Relaxed surfaces of Bi2MgTe4 (R-3m)

Miller indices refer to the conventional cell with roughly a = 4.4 Å, c = 43.5 Å. A slab's termination, or an adsorbate's site, needn't be the most stable one. Unless it was free, the lattice is the bulk crystal's, which may come from another functional.

A (0001) slab (Bi2MgTe4), relaxed in r2SCAN:
7
Lattice="4.3694 0 0 -2.1847 3.784 0 0 0 25.3634" pbc="T T F"
Te 0 0 7.251
Bi 0 2.523 8.95
Te 2.185 1.261 11.078
Mg 0 0 12.682
Te 0 2.523 14.285
Bi 2.185 1.261 16.414
Te 0 0 18.112
